Relaxed structures: amorphous Ge20As19Se37S24

A learned potential made each cell by melting and quenching, and DFT then relaxed it at 0 K.

A cell of the glass, with its volume free (As18Ge19S23Se36), relaxed in r2SCAN+rVV10:
96
Lattice="14.2614 0 0 0 14.2614 0 0 0 14.2614" pbc="T T T"
S 11.067 5.753 0.162
Se 7.416 1.482 0.269
As 5.117 3.609 0.337
Se 11.444 1.441 0.44
Se 2.046 12.244 0.514
Se 2.713 3.915 0.686
S 7.508 6.283 0.657
Se 4.033 7.592 1.26
Se 9.311 12.637 1.309
Ge 0.718 10.485 1.402
Ge 9.434 5.779 1.688
Se 7.133 9.715 1.817
Se 12.687 10.738 1.937
S 13.35 7.381 1.983
Ge 7.597 14.132 2.012
Ge 6.257 7.532 2.114
Se 5.732 12.732 2.235
Ge 3.31 5.562 2.262
Se 9.095 3.684 2.734
Se 12.944 3.64 2.801
S 5.169 4.716 3.318
S 9.989 7.281 3.256
As 4.051 14.08 3.321
Ge 13.85 5.745 3.386
S 1.318 9.691 3.397
Se 11.416 0.157 3.601
As 13.386 9.075 3.552
Se 0.654 14.005 3.812
S 1.787 5.693 3.903
S 7.973 0.736 4.063
As 10.955 3.659 4.214
As 6.392 6.355 4.287
Se 9.289 11.271 4.468
S 3.574 12.398 4.751
Ge 9.561 13.611 4.809
Se 5.014 1.266 5.029
As 10.656 6.008 5.019
Ge 13.055 13.953 5.205
Se 12.996 6.324 5.516
As 4.319 7.164 5.532
As 2.771 1.636 5.835
As 1.948 13.483 5.801
As 3.952 4.775 6.026
S 8.014 8.443 6.115
Se 12.746 11.799 6.112
Ge 8.349 10.619 6.559
S 6.534 11.898 6.619
S 13.535 1.309 6.728
S 9.789 14.206 6.945
Se 8.033 5.026 7.041
Se 2.08 5.367 7.408
As 5.898 3.959 7.549
Ge 11.098 12.53 7.649
Se 4.97 7.874 7.781
As 8.223 7.218 8.074
Se 10.672 7.156 8.1
Se 3.378 11.483 8.077
Se 3.443 1.761 8.177
Se 9.79 10.754 8.439
Ge 5.649 11.597 8.664
Ge 12.9 0.895 8.857
Ge 2.992 6.925 8.924
As 1.495 2.963 9.01
Se 11.151 2.49 9.148
Se 1.267 8.605 9.069
S 5.433 5.04 9.45
S 12.191 13.14 9.472
Se 6.596 9.773 9.836
Ge 2.417 10.453 9.981
Se 6.092 13.317 10.221
Se 0.487 1.109 10.297
Ge 10.974 7.404 10.437
As 4.977 3.295 10.802
S 2.499 6.048 10.984
As 2.54 3.842 11.14
As 7.678 11.67 11.058
Se 0.777 11.758 11.083
S 12.104 5.605 11.195
Se 12.245 9.291 11.169
Ge 10.66 2.05 11.412
S 9.02 7.044 11.49
Se 9.404 0.033 11.747
S 3.739 10.071 11.762
S 9.097 3.49 12.113
As 10.531 10.598 12.261
Ge 10.246 5.375 12.401
Se 5.707 4.735 12.562
Se 12.632 1.968 12.735
Ge 1.926 10.765 12.905
S 6.918 11.494 13.181
Se 12.168 12.136 13.187
As 7.635 9.388 13.737
Ge 10.499 13.729 13.799
S 0.937 9.056 13.941
Se 5.135 1.288 13.986
S 9.903 9.517 14.134

A cell of the glass, with its volume free (As20Ge21S25Se38), relaxed in r2SCAN+rVV10:
104
Lattice="14.5424 0 0 0 14.5424 0 0 0 14.5424" pbc="T T T"
Se 6.743 9.645 0.074
S 10.82 8.349 0.396
Se 3.047 4.882 0.674
As 3.415 0.76 0.872
Se 0.024 8.331 0.851
S 14.375 1.603 1.309
Ge 10.335 6.363 1.273
S 8.518 0.398 1.402
As 6.851 6.017 1.365
Ge 10.733 0.636 1.557
As 3.285 12.491 1.674
Se 3.241 10.126 2.101
Se 12.323 5.541 2.268
As 5.426 0.78 2.393
As 1.629 1.049 2.583
Se 7.477 3.239 2.632
S 11.617 13.388 2.613
Se 11.053 2.668 2.691
Se 8.616 6.922 2.751
Se 5.262 7.146 2.826
Se 1.255 13.169 2.781
As 13.513 7.545 2.895
As 13.467 2.647 3.116
Se 0.945 6.171 3.152
Se 4.99 13.079 3.283
Se 3.469 4.01 3.705
S 10.99 10.049 4.21
Ge 4.538 1.98 4.392
Ge 6.931 4.147 4.64
As 4.971 5.684 4.681
Ge 11.899 14.264 4.655
S 13.673 1.072 4.769
Se 6.545 10.292 4.776
As 1.553 6.148 5.446
S 2.953 0.837 5.512
Se 0.236 9.589 5.64
Se 9.976 0.622 5.682
Ge 12.615 10.492 5.706
Se 7.72 8.526 5.818
Se 8.766 5.013 5.92
Se 3.316 11.672 5.913
S 5.966 2.603 5.993
Ge 9.607 9.9 5.996
As 14.098 7.333 6.283
Se 12.888 12.729 6.27
Se 0.447 4.165 6.356
Se 6.488 14.011 6.388
As 11.015 2.709 6.489
Ge 4.129 13.833 6.577
Ge 6.865 11.697 6.688
S 9.105 11.82 6.969
S 3.808 8.292 7.075
Se 11.405 8.99 7.369
As 8.791 3.208 7.53
S 11.834 5.372 7.874
Ge 3.909 10.41 7.85
Se 12.236 1.675 8.328
S 0.371 7.357 8.419
Ge 0.911 5.165 8.455
As 1.661 13.023 8.501
S 5.992 10.861 8.573
S 3.122 4.907 8.68
Se 6.342 6.255 8.671
S 3.601 14.151 8.726
Ge 4.055 6.934 8.882
Ge 12.501 3.841 9.18
As 9.257 4.982 9.227
Se 13.638 10.854 9.366
As 11.361 10.072 9.596
Se 2.392 10.936 9.58
Se 6.07 2.684 9.89
S 14.498 4.069 10.16
S 0.804 14.007 10.376
As 6.986 4.842 10.519
As 12.113 7.869 10.535
Se 3.259 8.062 10.769
S 11.542 13.689 10.771
Se 10.51 3.669 10.917
Ge 13.576 12.752 10.854
Se 9.892 7.512 11.478
Se 8.186 0.448 11.974
Ge 6.102 1.62 12.008
Se 4.277 0.102 12.052
Se 13.092 9.35 12.189
As 5.559 12.599 12.346
S 2.678 3.063 12.363
Ge 10.679 5.531 12.511
As 4.177 6.586 12.47
As 2.128 5.192 12.97
Se 12.968 5.679 13.05
Se 3.561 11.395 12.965
Ge 11.565 13.485 13.01
Se 13.721 12.521 13.227
S 6.059 2.962 13.794
S 9.891 12.223 13.784
Se 11.54 1.107 13.918
Ge 12.772 7.881 13.975
Ge 8.297 13.811 14.039
S 6.947 7.514 14.135
S 3.239 7.92 14.051
Ge 3.829 2.874 14.286
S 9.524 4.869 14.294
Ge 4.354 9.781 14.536
S 6.312 12.877 14.485

A cell of the glass, with its volume free (As18Ge19S23Se36), relaxed in r2SCAN+rVV10:
96
Lattice="14.0592 0 0 0 14.0592 0 0 0 14.0592" pbc="T T T"
As 6.069 8.32 0.243
Se 9.946 11.505 0.638
Se 13.396 7.725 0.715
As 11.727 13.134 0.654
Se 5.03 6.212 0.795
As 2.088 10.505 0.867
As 9.646 6.553 1.172
Ge 12.596 2.313 1.408
S 12.393 4.53 1.476
Se 10.614 1.021 1.629
As 1.506 7.939 1.667
As 4.021 1.764 2.03
Se 2.885 13.707 2.142
S 6.251 1.322 2.326
S 8.401 4.989 2.267
S 3.857 10.189 2.27
Se 12.993 12.214 2.525
Ge 6.389 5.906 2.687
Se 2.025 4.96 2.849
Se 10.229 8.173 2.855
Se 0.021 1.691 3.131
S 6.749 7.983 3.407
Se 9.09 12.377 3.621
Se 0.822 8.63 3.885
Ge 0.305 3.851 4.069
Ge 2.709 10.023 4.184
Ge 11.388 12.298 4.237
Ge 6.079 0.587 4.4
Se 5.347 4.555 4.358
As 3.361 5.977 4.544
S 5.793 12.422 4.524
Se 12.499 5.217 4.575
As 8.66 7.512 4.573
Se 1.819 12.067 4.985
S 4.061 1.173 5.266
S 11.413 0.094 5.515
S 11.8 10.509 5.514
Se 4.513 9.327 5.608
Ge 3.909 13.024 5.578
Ge 9.239 13.612 5.644
Se 7.883 1.482 5.654
Se 8.203 9.603 5.702
S 1.216 3.22 6.016
As 2.468 4.932 6.726
Se 7.89 5.119 7.02
As 12.893 5.191 6.957
As 10.11 10.217 7.021
Se 0.776 6.613 7.202
Se 11.387 7.117 7.249
Ge 3.974 10.419 7.632
Se 8.929 12.275 7.584
S 4.173 12.65 7.759
S 5.435 2.836 7.977
As 6.506 7.876 8.049
S 1.863 9.85 8.081
Ge 9.556 6.129 8.385
As 1.011 11.869 8.719
Se 2.093 1.721 8.779
Ge 6.366 4.665 8.819
S 5.027 6.421 9.044
Se 12.812 11.173 8.973
Se 5.614 9.806 9.221
Se 8.817 1.17 9.362
S 10.624 4.411 9.356
Se 8.454 7.883 9.546
Ge 4.194 2.2 9.721
Se 13 1.967 10.012
Ge 9.148 3.205 10.537
Se 5 0.143 10.598
As 1.152 1.778 11.002
Se 7.216 4.434 11.034
Se 0.345 8.205 11.038
S 3.923 3.944 11.096
As 1.648 4.284 11.124
As 2.485 9.294 11.14
Ge 13.034 10.122 11.076
As 1.882 11.724 11.142
Se 7.951 11.644 11.197
Ge 8.784 13.881 11.324
S 10.947 13.317 11.67
S 11.039 9.444 11.801
Se 12.599 5.338 11.856
Ge 12.244 2.973 12.006
Ge 10.03 11.38 12.333
S 0.016 11.654 12.352
S 10.096 2.763 12.525
Ge 5.547 0.39 12.893
Se 7.831 0.87 13.241
S 3.162 9.228 13.3
S 13.494 1.81 13.469
Se 1.847 4.765 13.537
Se 8.218 7.709 13.607
Se 4.25 2.186 13.75
S 5.101 12.434 13.717
Ge 13.693 5.518 13.929
As 2.911 12.887 13.973

A cell of the glass, with its volume free (As20Ge21S25Se38), relaxed in r2SCAN+rVV10:
104
Lattice="14.4811 0 0 0 14.4811 0 0 0 14.4811" pbc="T T T"
Se 1.33 6.288 0.023
S 10.029 5.304 0.159
Ge 13.53 5.669 0.274
Se 9.06 12.303 0.569
Ge 0.633 10.47 1.2
Se 1.488 3.302 1.341
S 13.461 9.008 1.507
Se 4.572 5.567 1.567
Se 7.186 9.062 1.846
Se 14.207 12.522 1.905
As 1.863 13.67 1.995
Se 2.763 9.969 2.068
S 13.016 1.083 2.295
Se 4.521 1.561 2.491
Se 12.631 5.789 2.483
Ge 0.748 1.36 2.552
Ge 3.492 3.711 2.564
Ge 9.18 11.727 2.88
S 10.834 10.237 3.079
Se 10.013 2.383 3.242
Ge 13.621 7.735 3.346
Se 7.035 10.888 3.381
Ge 4.599 6.332 3.867
S 7.002 0.049 4.107
As 12.356 2.338 4.071
Se 1.307 7.232 4.157
Se 2.659 13.04 4.169
As 2.051 9.53 4.347
Se 10.332 13.215 4.314
Se 6.976 6.327 4.412
Ge 9.066 0.706 4.621
As 5.699 1.876 4.561
Se 1.256 2.211 4.685
S 3.519 4.468 4.672
Se 4.404 8.938 4.664
As 10.186 8.887 4.767
Se 10.415 4.938 5.447
Se 12.499 8.331 5.36
Se 12.698 0.466 5.583
Ge 2.242 0.34 5.709
As 5.348 11.327 6.057
Se 4.371 1.018 6.487
S 9.79 10.144 6.612
Ge 6.662 5.833 6.681
S 9.328 1.248 6.778
Ge 9.169 3.477 6.829
S 6.942 3.653 7.081
Ge 4.521 8.486 7.124
As 11.655 11.385 7.055
Se 0.01 3.423 7.278
S 6.344 9.742 7.299
Se 4.382 6.15 7.416
As 10.771 6.117 7.649
As 3.508 11.814 7.598
Se 0.943 14.195 7.627
As 13.561 1.255 7.717
S 7.965 7.018 7.984
Se 2.614 9.604 7.971
S 10.679 12.843 8.425
Se 13.038 6.398 8.53
S 10.169 4.189 8.685
Se 12.686 9.998 8.807
Se 6.441 13.459 8.817
As 13.805 4.344 9.423
As 1.609 5.392 9.634
As 9.42 11.459 9.706
As 4.806 11.925 9.756
S 4.68 1.92 10.046
Ge 7.455 5.857 10.024
S 3.037 13.256 10.32
Se 8.374 1.895 10.355
Se 5.485 7.519 10.527
As 4.534 4.139 10.645
Se 1.245 7.63 10.59
As 11.307 10.059 10.748
Ge 7.557 14.203 10.765
Se 9.451 7.093 10.917
As 10.572 1.534 11.342
S 2.334 4.164 11.34
S 11.031 3.772 11.438
As 14.459 11.636 11.503
S 9.241 12.877 11.459
Ge 5.039 1.537 12.202
Se 12.229 11.845 12.181
As 3.2 10.07 12.444
Ge 2.75 13.456 12.517
Ge 5.998 8.304 12.627
S 7.083 10.277 12.569
S 6.308 14.239 12.62
S 0.503 13.483 12.662
Se 5.611 3.751 12.796
Ge 0.364 7.549 12.757
S 12.729 6.884 13.012
Ge 9.277 6.947 13.23
As 0.844 9.954 13.228
Se 3.103 1.083 13.49
Ge 11.049 3.605 13.621
S 3.719 11.873 13.742
Se 10.175 1.418 13.759
S 4.063 8.522 13.797
Se 7.072 6.788 14.094
Se 10.294 8.927 14.07
S 13.166 3.513 14.331
Ge 8.287 10.135 14.47

A cell of the glass, with its volume free (As18Ge19S23Se36), relaxed in r2SCAN+rVV10:
96
Lattice="14.0198 0 0 0 14.0198 0 0 0 14.0198" pbc="T T T"
Se 1.419 5.525 0.308
S 8.541 7.933 0.307
S 5.92 10.69 0.504
S 8.872 1.181 0.653
S 13.079 2.746 1.136
As 3.83 2.766 1.121
Ge 11.437 4.24 1.143
S 6.789 4.267 1.118
Se 12.711 10.115 1.172
Ge 2.437 7.395 1.336
S 8.971 11.255 1.412
Se 3.113 12.486 1.648
Se 12.278 6.365 1.791
As 7.703 9.418 1.84
Se 2.186 1.467 2.127
Se 4.634 6.9 2.111
As 4.473 10.618 2.4
Ge 10.736 10.356 2.455
As 11.959 1.412 2.652
Ge 8.728 1.819 2.78
As 5.499 3.597 2.829
Se 13.504 13.62 2.938
Se 9.856 3.955 2.953
S 9.793 8.351 3.103
Se 0.983 7.932 3.158
As 0.031 5.672 3.298
S 6.567 1.7 3.438
As 3.814 13.634 3.6
Se 5.8 11.915 3.808
S 2.826 4.87 4.261
Se 9.484 0.289 4.425
As 3.836 6.979 4.426
Se 11.307 11.244 4.497
Se 12.607 2.516 4.681
As 0.37 0.86 4.8
Se 2.152 12.195 4.781
Se 6.118 6.744 5.215
As 10.027 9.046 5.287
S 13.065 5.886 5.434
S 7.972 9.942 5.508
As 8.159 1.546 6.099
Se 13.571 9.483 6.284
Ge 2.798 4.425 6.439
As 9.698 6.624 6.69
Se 6.641 13.756 6.654
Ge 0.052 7.268 6.85
Se 13.507 13.763 6.813
Se 4.847 3.422 6.983
Ge 1.671 12.879 7.007
Se 0.929 3.107 7.063
Ge 6.08 5.488 7.245
Se 2.439 6.72 7.274
Se 8.327 4.81 7.479
S 3.293 0.283 7.708
Ge 8.216 10.008 7.72
S 9.355 1.307 8.08
Se 9.702 11.742 8.347
S 6.09 10.352 8.397
As 13.447 10.63 8.421
Ge 8.145 13.512 8.447
Se 9.591 8.219 8.463
Se 1.752 11.179 8.658
Ge 2.028 1.753 8.772
Se 12.902 6.947 8.958
Se 12.105 3.616 9.128
S 5.539 6.285 9.25
Ge 0.414 4.848 9.509
Ge 3.705 7.685 9.465
S 0.578 0.689 10.092
S 3.229 3.126 10.069
As 13.849 8.865 10.231
Ge 6.366 11.177 10.45
Se 6.989 13.462 10.532
Ge 13.032 2.219 10.689
As 11.908 12.923 11.006
Se 8.705 6.453 11.078
Se 2.237 6.578 11.168
Se 4.172 11.142 11.366
Se 11.831 8.63 11.534
S 8.012 10.199 11.615
S 0.151 3.826 11.843
S 7.728 3.189 11.936
Se 13.939 11.718 11.868
As 2.227 2.854 12.11
Se 11.759 0.956 12.2
Ge 7.586 8.129 12.31
S 5.388 7.649 12.379
S 10.571 12.046 12.622
As 3.247 5.063 12.801
Ge 12.185 10.534 12.929
S 10.909 4.389 12.972
As 8.721 4.958 12.981
Ge 4.554 9.583 13.09
Ge 7.1 2.389 13.927
Se 5.169 1.069 13.993
Se 2.376 9.367 13.977

A cell of the glass, with its volume free (As20Ge21S25Se38), relaxed in r2SCAN+rVV10:
104
Lattice="14.3204 0 0 0 14.3204 0 0 0 14.3204" pbc="T T T"
Ge 4.191 6.759 0.117
Ge 6.89 7.967 0.257
Se 11.852 5.292 0.487
Se 12.536 11.501 0.613
As 14.068 9.668 0.757
S 0.467 0.05 1.009
Ge 9.625 5.839 1.004
S 2.339 7.576 1.056
Se 7.718 9.994 1.136
As 6.375 1.52 1.151
As 0.507 4.042 1.262
As 8.887 0.816 1.432
S 8.49 3.921 1.372
Se 5.131 13.815 1.372
S 8.916 12.878 1.557
S 2.697 3.89 1.707
S 5.806 6.625 1.67
S 4.263 10.526 2.323
S 9.746 7.328 2.642
As 1.065 10.69 2.582
Ge 2.794 8.911 2.851
Ge 12.158 11.66 3.039
Ge 0.223 0.699 3.122
S 5.783 2.502 3.133
Ge 6.327 10.18 3.057
Se 13.791 2.976 3.171
Ge 7.76 3.485 3.469
As 8.948 12.708 3.829
Se 2.491 0.47 3.884
Se 13.572 9.827 3.857
As 2.312 4.133 3.987
Se 10.043 10.582 4.116
Se 12.794 13.775 4.106
Se 0.779 6.022 4.233
S 6.814 12.056 4.222
S 11.309 4.762 4.472
Ge 9.584 6.159 4.545
S 6.378 8.503 4.524
Se 9.1 1.845 4.565
Se 4.264 5.501 4.559
S 7.556 5.249 4.755
Ge 2.723 7.267 4.779
Ge 8.284 9.412 5.484
Se 3.81 11.138 6.061
Ge 2.153 0.743 6.203
Se 9.7 7.628 6.343
S 12.473 1.87 6.468
Ge 11.556 3.928 6.545
S 1.711 2.879 6.735
Ge 8.458 2.142 6.862
Se 2.362 7.919 7.05
Se 0.765 13.293 6.952
Se 6.205 2.825 7.215
Se 8.929 14.146 7.226
S 4.012 0.124 7.268
As 4.382 9.244 7.406
Se 7.647 10.655 7.445
Se 13.277 5.045 7.728
Ge 14.054 2.79 7.779
As 2.922 12.533 7.807
Se 9.623 3.942 7.892
S 10.966 12.003 8.927
As 7.615 8.896 9.034
Se 0.131 10.701 9.279
Ge 6.187 3.317 9.549
Se 9.89 8.366 9.6
As 9.452 13.663 9.565
As 13.003 14.212 9.684
Se 3.735 9.531 9.821
Se 0.19 1.79 9.877
S 3.992 3.597 9.899
Se 1.417 5.758 10.032
As 13.717 8.521 10.032
S 6.232 12.238 9.995
Se 10.999 1.116 10.109
Ge 10.491 10.45 10.455
Se 7.208 1.469 10.645
Se 6.881 5.308 10.599
S 2.71 13.278 10.744
As 4.399 5.624 10.852
Ge 4.245 11.657 10.859
As 7.003 10.356 11.042
S 12.533 4.779 11.114
As 1.372 7.923 11.499
Ge 14.096 11.305 11.548
Se 12.344 9.57 11.841
S 9.625 3.889 11.877
As 0.305 4.847 11.946
Se 13.296 13.443 12.016
Se 8.998 11.189 12.102
Se 2.104 1.81 12.687
As 7.872 2.641 12.686
Ge 11.605 3.832 12.91
S 0.134 6.848 13.04
S 5.24 8.196 13.044
As 2.463 13.769 13.016
Se 3.813 4.825 13.118
Se 1.272 10.273 13.098
Se 4.735 11.391 13.187
Se 8.952 0.584 13.344
As 4.92 13.819 13.299
Se 8.689 6.931 13.445
S 12.451 1.833 13.468
Ge 0.289 1.994 14.228
